Relaxed structures from a DFT study of randomly placed Pt vacancies in Pt2Al3 (P-3m1); 6.0 per 100 lattice sites, or 15% of the Pt sites

They can include metastable forms, forms that only their symmetry keeps from distorting, and reference structures, such as a clean host or a free molecule. Many lattices were held, and may come from another functional. Learned potentials proposed many of the starting structures, and made any amorphous part.

A periodic cell (120 Al and 68 Pt atoms), relaxed in PBEsol with the lattice free:
188
Lattice="4.1749 -7.246 10.2733 -12.5577 -7.239 0.0186 6.2843 -10.8418 -10.2631" pbc="T T T"
Pt -2.073 -15.651 -9.382
Al 2.067 -13.096 -8.519
Al -4.181 -16.847 -8.429
Al -2.148 -13.277 -8.425
Al 0.076 -12.123 -6.951
Al 4.081 -12.143 -6.985
Al -4.201 -19.291 -6.931
Al -6.312 -15.695 -6.944
Al 2.122 -15.705 -6.932
Al -2.084 -15.678 -6.848
Pt 4.128 -9.715 -6.065
Pt -6.272 -13.273 -5.967
Pt -2.045 -13.258 -5.954
Pt 6.222 -13.278 -6.018
Pt 0.03 -9.709 -6.027
Pt -4.181 -16.871 -5.928
Pt 0.007 -16.853 -5.913
Al -2.088 -18.011 -5.17
Al -4.11 -14.488 -5.207
Al 6.257 -10.856 -5.157
Al 4.173 -7.262 -5.159
Al -0.027 -14.486 -5.094
Al 4.132 -14.443 -5.06
Al 8.348 -14.444 -5.143
Al 2.072 -10.968 -5.061
Al -6.259 -10.864 -5.109
Al -2.082 -10.855 -5.114
Al 0.004 -7.253 -5.135
Pt -4.176 -19.278 -4.277
Pt -0.017 -19.291 -4.26
Pt -6.279 -15.667 -4.294
Pt 6.266 -15.676 -4.251
Pt 2.075 -15.641 -4.288
Pt -8.375 -12.076 -4.29
Pt 4.19 -12.052 -4.305
Pt 2.09 -8.478 -4.327
Pt -2.072 -8.447 -4.276
Pt -4.167 -12.098 -4.239
Pt -0.014 -12.117 -4.225
Al 2.13 -13.258 -3.37
Al -2.106 -20.512 -3.302
Al -4.24 -16.886 -3.317
Al 0.047 -16.92 -3.306
Al 4.19 -16.875 -3.277
Al -6.273 -13.265 -3.299
Al 6.283 -13.261 -3.306
Al -4.184 -9.662 -3.295
Al 0 -9.68 -3.304
Al -8.363 -9.643 -3.3
Al 4.202 -9.644 -3.332
Al -2.07 -6.056 -3.25
Al 2.093 -6.053 -3.344
Al -2.126 -13.295 -3.232
Al -2.1 -22.928 -1.793
Al -4.211 -19.272 -1.792
Al -0.008 -19.293 -1.775
Al -6.312 -15.672 -1.798
Al 2.109 -15.672 -1.786
Al -2.103 -15.57 -1.837
Al -8.378 -12.082 -1.802
Al 4.161 -12.046 -1.772
Al -2.064 -8.477 -1.776
Al 2.066 -8.478 -1.814
Al -6.254 -8.409 -1.782
Al 0.003 -4.865 -1.797
Al 4.167 -19.26 -1.696
Al 6.233 -15.676 -1.699
Al 0.057 -12.09 -1.743
Al -4.191 -12.033 -1.713
Al -4.136 -4.828 -1.717
Pt -4.175 -16.816 -0.861
Pt -0.024 -16.796 -0.857
Pt 2.071 -6.062 -0.853
Pt -2.119 -20.5 -0.826
Pt 2.14 -20.483 -0.765
Pt 8.301 -16.954 -0.8
Pt 4.197 -16.886 -0.76
Pt -6.231 -13.262 -0.8
Pt 6.202 -13.26 -0.786
Pt -8.362 -9.651 -0.824
Pt 0.009 -9.673 -0.818
Pt 4.149 -9.688 -0.814
Pt -4.153 -9.64 -0.803
Pt -6.235 -5.987 -0.799
Pt -0.131 -2.434 -0.841
Al 8.296 -14.511 -0.12
Al 4.096 -14.328 -0.05
Al 6.25 -10.845 -0.073
Al -0.018 -21.709 0.012
Al -2.113 -18.064 0.017
Al 2.099 -18.081 -0.03
Al 0.008 -14.392 0.039
Al -4.095 -14.302 0.041
Al -2.177 -11.013 0.029
Al -6.211 -10.878 -0.032
Al -8.352 -7.226 0.026
Al 4.181 -7.242 -0.028
Al 2.088 -3.616 -0.031
Al 4.24 -21.556 0.061
Al 6.23 -18.144 0.052
Al 2.189 -10.997 0.079
Al -4.128 -7.176 0.119
Al -0.048 -7.244 0.089
Al -2.135 -3.625 0.068
Pt -4.223 -19.317 0.848
Pt -2.108 -15.624 0.821
Pt 2.124 -15.634 0.835
Pt 0.002 -12.047 0.815
Pt -2.095 -8.475 0.843
Pt -10.503 -8.428 0.846
Pt -0.01 -4.844 0.816
Pt -4.183 -4.703 0.848
Pt -2.147 -22.939 0.854
Pt -0.005 -19.262 0.857
Pt -6.244 -15.681 0.852
Pt -8.351 -12.053 0.853
Pt -6.265 -8.467 0.871
Pt 2.097 -8.474 0.877
Al 8.296 -16.848 1.741
Al -2.097 -6.038 1.736
Al -2.112 -20.509 1.821
Al -4.168 -16.894 1.81
Al -0.003 -16.848 1.816
Al 4.232 -16.829 1.768
Al -6.312 -13.292 1.811
Al -2.054 -13.259 1.761
Al 2.063 -13.272 1.763
Al 6.261 -13.331 1.752
Al -8.387 -9.637 1.825
Al -4.178 -9.648 1.821
Al 4.206 -9.585 1.816
Al 2.117 -6.054 1.824
Al -6.291 -6.019 1.846
Al 0.047 -2.448 1.786
Al 0.011 -9.65 1.853
Al 4.149 -12.072 3.242
Al -4.193 -19.304 3.324
Al -0.019 -19.28 3.35
Al -6.246 -15.695 3.335
Al -2.09 -15.672 3.319
Al 2.088 -15.68 3.331
Al 6.265 -15.692 3.263
Al -4.158 -12.087 3.253
Al -0.002 -12.073 3.343
Al -8.377 -12.049 3.337
Al -6.269 -8.441 3.345
Al -2.089 -8.423 3.343
Al -0.008 -4.862 3.312
Al 2.075 -8.451 3.41
Pt 6.244 -13.277 4.233
Pt -4.175 -16.892 4.306
Pt 0.001 -16.879 4.323
Pt -6.258 -13.263 4.278
Pt -2.088 -13.26 4.3
Pt 2.089 -13.253 4.303
Pt -4.169 -9.678 4.296
Pt 4.177 -9.669 4.308
Pt -8.377 -9.639 4.306
Pt -2.09 -6.018 4.29
Pt 2.088 -6.047 4.337
Pt -0.007 -9.659 4.353
Al 4.149 -7.273 5.048
Al 6.278 -10.878 5.137
Al 2.093 -10.784 5.092
Al 0.055 -7.27 5.121
Al -4.185 -14.476 5.184
Al 0.003 -14.435 5.152
Al -6.285 -10.864 5.171
Al -2.077 -10.867 5.202
Al -4.156 -7.271 5.169
Pt -6.305 -15.678 5.993
Pt -2.09 -15.679 6.005
Pt -8.381 -12.1 5.991
Pt -4.181 -12.059 5.999
Pt 4.158 -12.076 5.991
Pt -2.054 -8.441 6.049
Pt 0.058 -12.008 6.1
Al 4.226 -9.693 6.946
Al -6.275 -13.267 6.965
Al -2.073 -13.253 6.982
Al -4.184 -9.636 6.985
Al 0.054 -9.574 7.048
Al 2.057 -5.986 6.969
Al -6.293 -15.704 8.481
Al -4.181 -12.07 8.488
Al 1.981 -8.496 8.545
Pt -6.298 -13.282 9.449
Al 4.108 -7.29 10.196

A periodic cell (120 Al and 68 Pt atoms), relaxed in PBEsol with the lattice free:
188
Lattice="-6.2733 10.8622 5.1332 12.5577 7.2465 0.0028 -2.0898 3.6117 -15.3788" pbc="T T T"
Pt 8.387 9.669 -14.515
Al 2.039 8.413 -13.667
Al -0.013 4.825 -13.584
Al -2.118 8.407 -13.571
Al 6.225 8.427 -13.576
Al 4.173 12.023 -13.555
Al 8.434 12.11 -13.562
Al 0.011 9.686 -12.158
Al 2.082 6.037 -12.146
Al -4.196 9.666 -12.065
Al 8.336 9.665 -12.055
Al 6.285 13.253 -12.058
Al -2.089 6.031 -11.977
Al 4.171 9.632 -12.008
Al 2.097 13.28 -11.978
Pt -0.011 4.828 -11.09
Pt 6.287 8.437 -11.079
Pt -2.072 8.478 -11.094
Pt 2.071 8.451 -11.121
Pt -4.186 12.081 -11.055
Pt 0.017 12.075 -11.06
Pt 8.402 12.063 -11.053
Pt 2.095 15.687 -11.061
Pt 6.286 15.686 -11.075
Pt 4.181 12.056 -11.045
Pt -2.116 15.725 -11.043
Al 2.148 10.865 -10.35
Al -4.122 7.206 -10.323
Al -0.066 7.219 -10.299
Al 4.162 7.306 -10.341
Al 6.215 10.821 -10.304
Al -2.086 10.959 -10.29
Al -0.006 14.426 -10.335
Al -4.144 14.525 -10.314
Al 4.141 14.468 -10.307
Al -2.094 3.647 -10.211
Al 2.088 18.109 -10.224
Al 6.277 18.099 -10.238
Pt 2.087 6.051 -9.424
Pt -4.144 9.634 -9.405
Pt 0.024 9.678 -9.418
Pt 8.368 9.668 -9.43
Pt -6.234 13.29 -9.381
Pt 6.269 13.275 -9.4
Pt -0.025 16.849 -9.401
Pt 4.19 16.891 -9.383
Al 2.061 8.435 -8.481
Al 6.28 8.446 -8.457
Al -2.055 8.521 -8.454
Al 0.031 12.117 -8.505
Al 4.144 12.066 -8.495
Al -2.111 15.637 -8.491
Al 2.081 15.689 -8.462
Al 0.041 4.84 -8.44
Al -4.169 12.043 -8.447
Al 8.303 12.054 -8.443
Al 6.307 15.68 -8.434
Al 4.209 19.319 -8.381
Al -2.072 6.026 -7.017
Al 4.188 9.638 -7.005
Al -2.107 13.246 -6.988
Al 2.096 13.297 -6.995
Al 0.004 2.399 -6.879
Al 2.119 6.025 -6.92
Al 6.263 6.001 -6.929
Al -4.197 9.645 -6.913
Al 8.405 9.618 -6.937
Al 0.016 9.672 -6.939
Al -6.273 13.261 -6.901
Al 6.271 13.296 -6.922
Al 0 16.886 -6.939
Al 4.206 16.883 -6.913
Pt -2.078 8.424 -5.971
Pt 6.269 8.43 -5.973
Pt 10.549 8.428 -5.964
Pt 2.115 8.452 -5.988
Pt 4.182 12.049 -6.009
Pt -4.205 12.052 -5.953
Pt -0.002 12.083 -6.008
Pt 8.404 12.073 -5.982
Pt -2.116 15.682 -6.006
Pt 2.106 15.715 -5.975
Pt 0.037 4.781 -5.941
Pt 4.168 4.797 -5.945
Pt 6.285 15.725 -5.936
Al -2.019 3.569 -5.18
Al 2.018 3.487 -5.112
Al -4.171 7.241 -5.12
Al 0.037 7.222 -5.139
Al 4.183 7.218 -5.124
Al 8.365 7.238 -5.137
Al -2.097 10.845 -5.124
Al 2.092 10.861 -5.12
Al 6.283 10.86 -5.125
Al -4.174 14.481 -5.106
Al -0.015 14.496 -5.103
Al 4.189 14.466 -5.122
Al 2.162 18.133 -5.054
Al 6.213 18.157 -5.057
Pt -2.059 5.993 -4.29
Pt 0.014 9.641 -4.276
Pt 4.17 9.636 -4.265
Pt 8.4 9.666 -4.298
Pt -6.3 13.303 -4.279
Pt -2.1 13.263 -4.271
Pt 2.087 13.273 -4.306
Pt 6.289 13.277 -4.279
Pt -0.033 16.911 -4.292
Pt 4.193 16.888 -4.276
Pt 2.118 6.002 -4.232
Pt 6.263 6.012 -4.241
Pt -4.207 9.669 -4.221
Al 4.186 19.329 -3.392
Al 0.038 4.895 -3.286
Al -2.092 8.422 -3.314
Al 10.432 8.432 -3.337
Al 6.296 8.452 -3.312
Al 0.011 12.063 -3.322
Al 4.186 12.064 -3.328
Al 8.409 12.063 -3.319
Al -2.1 15.701 -3.312
Al 2.067 15.682 -3.315
Al 4.182 4.796 -3.226
Al 2.089 8.417 -3.248
Al -4.192 12.098 -3.228
Al 6.273 15.666 -3.222
Al 0.034 2.44 -1.864
Al -2.07 6.045 -1.792
Al 6.301 6.052 -1.772
Al -0.035 9.643 -1.784
Al 4.211 9.68 -1.779
Al 8.345 9.651 -1.798
Al 6.29 13.225 -1.794
Al -2.037 13.281 -1.781
Al 2.088 13.268 -1.809
Al 4.16 16.902 -1.796
Al 2.191 6.065 -1.677
Al -4.193 9.64 -1.749
Pt 10.49 8.463 -0.871
Pt 0.124 4.857 -0.799
Pt 6.24 8.421 -0.824
Pt -2.103 8.451 -0.83
Pt 0.013 12.027 -0.831
Pt 4.175 12.089 -0.845
Pt 8.386 12.083 -0.844
Pt 2.1 15.674 -0.833
Al 0.017 0.017 -0.004
Al -2.05 3.635 -0.024
Al 6.132 3.64 -0.025
Al 2.294 3.701 0.035
Al 0.144 7.231 0.03
Al 4.002 7.158 -0.012
Al 8.359 7.234 0.043
Al 6.279 10.837 0.029
Al -6.218 10.895 0.017
Al 0.006 14.459 0.021
Al 2.11 10.79 0.066
Al -2.108 10.882 0.098
Al 4.256 14.516 0.067
Al 8.333 14.52 0.09
Pt 6.176 5.998 0.818
Pt -2.066 6.054 0.832
Pt 0.035 9.597 0.844
Pt 4.176 9.601 0.835
Pt -4.216 9.707 0.797
Pt 8.398 9.654 0.844
Pt -2.135 13.268 0.848
Pt 2.107 13.268 0.846
Pt 6.296 13.265 0.824
Pt 4.211 16.903 0.816
Pt 0.058 2.452 0.852
Al 6.282 15.704 1.723
Al -2.079 8.465 1.828
Al 2.113 8.474 1.78
Al 4.193 12.036 1.824
Al -4.159 12.071 1.784
Al -0.004 12.053 1.83
Al 8.401 12.06 1.821
Al 2.114 15.695 1.825
Al -4.202 9.67 3.315
Al 2.091 13.289 3.321
Al 6.281 13.308 3.314
Al 4.194 16.885 3.318
Al 0.003 9.68 3.411
Al -2.1 13.285 3.4
Pt -4.164 12.12 4.311
Pt 2.085 15.678 4.314
Pt 6.283 15.705 4.278

A periodic cell (120 Al and 68 Pt atoms), relaxed in PBEsol with the lattice free:
188
Lattice="4.1799 -7.2263 10.2787 10.4293 -3.6281 -10.2808 10.4369 10.8577 5.1575" pbc="T T T"
Al 10.432 -3.617 -10.241
Al 12.568 -2.413 -8.476
Al 10.447 -1.256 -6.942
Pt 14.569 1.323 -6.075
Pt 8.353 -2.376 -5.976
Pt 12.541 -2.377 -5.986
Al 12.487 0.072 -5.154
Al 10.44 -3.616 -5.13
Al 18.696 3.64 -5.121
Pt 12.534 -4.814 -4.293
Pt 6.294 -1.198 -4.279
Pt 10.438 -1.161 -4.324
Pt 14.639 -1.162 -4.32
Pt 16.628 2.423 -4.343
Pt 12.518 2.462 -4.349
Pt 18.715 6.016 -4.318
Al 10.505 1.186 -3.376
Al 18.73 1.252 -3.351
Al 16.697 4.781 -3.377
Al 10.438 -6.05 -3.325
Al 14.648 -6.011 -3.315
Al 8.352 -2.403 -3.309
Al 12.536 -2.39 -3.323
Al 16.671 -2.432 -3.325
Al 14.575 1.228 -3.342
Al 20.859 4.821 -3.32
Al 8.393 2.461 -1.893
Al 14.587 5.986 -1.871
Al 8.341 -4.833 -1.812
Al 12.524 -4.827 -1.806
Al 10.459 -1.191 -1.806
Al 14.624 -1.18 -1.813
Al 12.523 2.409 -1.814
Al 16.666 2.403 -1.821
Al 18.773 6.046 -1.806
Al 6.267 -1.203 -1.729
Pt 10.427 1.236 -0.858
Pt 18.777 1.164 -0.867
Pt 6.296 1.263 -0.862
Pt 16.678 4.817 -0.865
Pt 10.435 -6.038 -0.838
Pt 14.619 -6.028 -0.808
Pt 4.163 -2.413 -0.827
Pt 8.361 -2.404 -0.812
Pt 12.553 -2.411 -0.824
Pt 16.732 -2.411 -0.834
Pt 14.602 1.193 -0.821
Pt 12.492 4.802 -0.84
Pt 20.867 4.821 -0.833
Al 14.696 -3.653 -0.063
Al 4.258 -0.011 -0.071
Al 12.517 -7.248 0.013
Al 10.466 -3.623 0.034
Al 6.27 -3.545 -0.045
Al 8.284 -0.022 -0.044
Al 12.508 0.009 0.019
Al 20.848 -0.041 0.04
Al 10.352 3.647 0.025
Al 14.589 3.613 0.029
Al 18.775 3.603 0.002
Al 12.504 7.225 0.035
Al 16.697 7.236 0.03
Al 16.72 -0.028 0.071
Pt 8.333 -4.822 0.847
Pt 2.111 -1.205 0.839
Pt 4.207 2.425 0.836
Pt 8.333 2.398 0.843
Pt 10.381 6.018 0.845
Pt 14.644 -8.403 0.88
Pt 12.567 -4.827 0.893
Pt 18.787 -1.312 0.932
Pt 10.408 -1.177 0.878
Pt 14.632 -1.239 0.889
Pt 12.483 2.427 0.911
Pt 16.699 2.394 0.851
Pt 20.858 2.388 0.853
Pt 14.594 6.024 0.869
Pt 18.784 6.025 0.859
Al 12.527 -9.639 1.813
Al 10.445 -6.038 1.821
Al 18.818 -6.007 1.759
Al 4.166 -2.414 1.8
Al 8.362 -2.426 1.814
Al 12.522 -2.418 1.835
Al 18.778 1.133 1.84
Al 14.593 1.208 1.836
Al 22.955 1.195 1.818
Al 6.261 1.258 1.808
Al 8.333 4.788 1.755
Al 16.701 4.806 1.825
Al 14.643 8.468 1.833
Al 14.659 -5.993 1.882
Al 16.69 -2.481 1.86
Al 20.879 -2.498 1.859
Al 10.387 1.208 1.889
Al 12.506 4.843 1.888
Al 10.449 -8.442 3.331
Al 8.373 -4.818 3.333
Al 16.583 -4.734 3.327
Al 2.082 -1.183 3.323
Al 6.277 -1.178 3.263
Al 16.694 2.384 3.346
Al 20.845 2.383 3.343
Al 4.18 2.476 3.32
Al 10.428 6.033 3.343
Al 6.303 6.109 3.287
Al 12.508 9.651 3.342
Al 12.516 -4.794 3.404
Al 10.479 -1.218 3.366
Al 14.578 -1.161 3.364
Al 8.362 2.429 3.39
Al 12.477 2.42 3.388
Al 14.625 6.041 3.351
Al 18.771 -1.294 3.459
Pt 6.267 -6.029 4.293
Pt 10.499 -6.025 4.332
Pt 4.193 -2.399 4.277
Pt 8.365 -2.36 4.287
Pt 18.761 1.096 4.347
Pt 6.322 1.222 4.315
Pt 14.581 1.223 4.318
Pt 22.94 1.199 4.316
Pt 8.381 4.806 4.295
Pt 16.675 4.811 4.309
Pt 10.429 8.431 4.309
Pt 12.58 -2.429 4.351
Al 6.281 3.641 5.023
Al 8.366 -7.245 5.099
Al 2.095 -3.609 5.129
Al 6.281 -3.589 5.139
Al 10.5 -3.633 5.109
Al 18.768 -3.387 5.138
Al 4.195 0.017 5.125
Al 8.46 0.148 5.148
Al 18.766 3.593 5.139
Al 12.628 -7.063 5.177
Al 14.549 -3.735 5.229
Al 16.719 -0.117 5.186
Al 20.785 -0.128 5.18
Al 12.471 0.014 5.196
Al 10.383 3.549 5.197
Al 14.539 3.656 5.218
Al 12.509 7.149 5.193
Pt 12.447 2.422 5.939
Pt 4.183 -4.813 5.977
Pt 8.376 -4.802 5.977
Pt 6.305 -1.162 5.992
Pt 10.432 -1.21 6.009
Pt 14.633 -1.248 5.987
Pt 16.665 2.377 5.993
Pt 20.857 2.372 5.997
Pt 10.414 6.014 5.962
Pt 14.629 6.045 5.977
Al 16.693 -2.432 6.898
Al 10.445 1.178 6.924
Al 12.51 4.83 6.87
Al 10.395 -6.062 6.952
Al 6.274 -6.017 6.956
Al 8.338 -2.39 6.973
Al 12.509 -2.428 7.046
Al 14.573 1.204 6.964
Al 18.76 1.241 6.96
Al 16.712 4.808 6.968
Al 8.403 2.395 8.424
Al 4.161 -4.821 8.468
Al 8.358 -4.794 8.463
Al 6.289 -1.202 8.545
Al 10.43 -1.19 8.548
Al 14.65 -1.188 8.477
Al 12.509 2.428 8.461
Al 16.658 2.402 8.48
Al 10.446 6.026 8.453
Al 14.6 6.014 8.467
Pt 6.272 -6.013 9.442
Pt 18.777 1.176 9.425
Pt 12.512 4.821 9.423
Pt 8.396 -2.4 9.5
Pt 10.457 1.175 9.462
Pt 14.565 1.184 9.454
Al 6.281 -3.555 10.191
Al 8.359 -0.057 10.236
Al 10.577 -3.448 10.261
Al 12.427 -0.168 10.272
Al 14.595 3.611 10.301
Pt 16.714 2.419 11.135
Pt 12.505 2.366 11.156
Al 14.613 1.215 12.102
Al 12.578 2.449 13.625
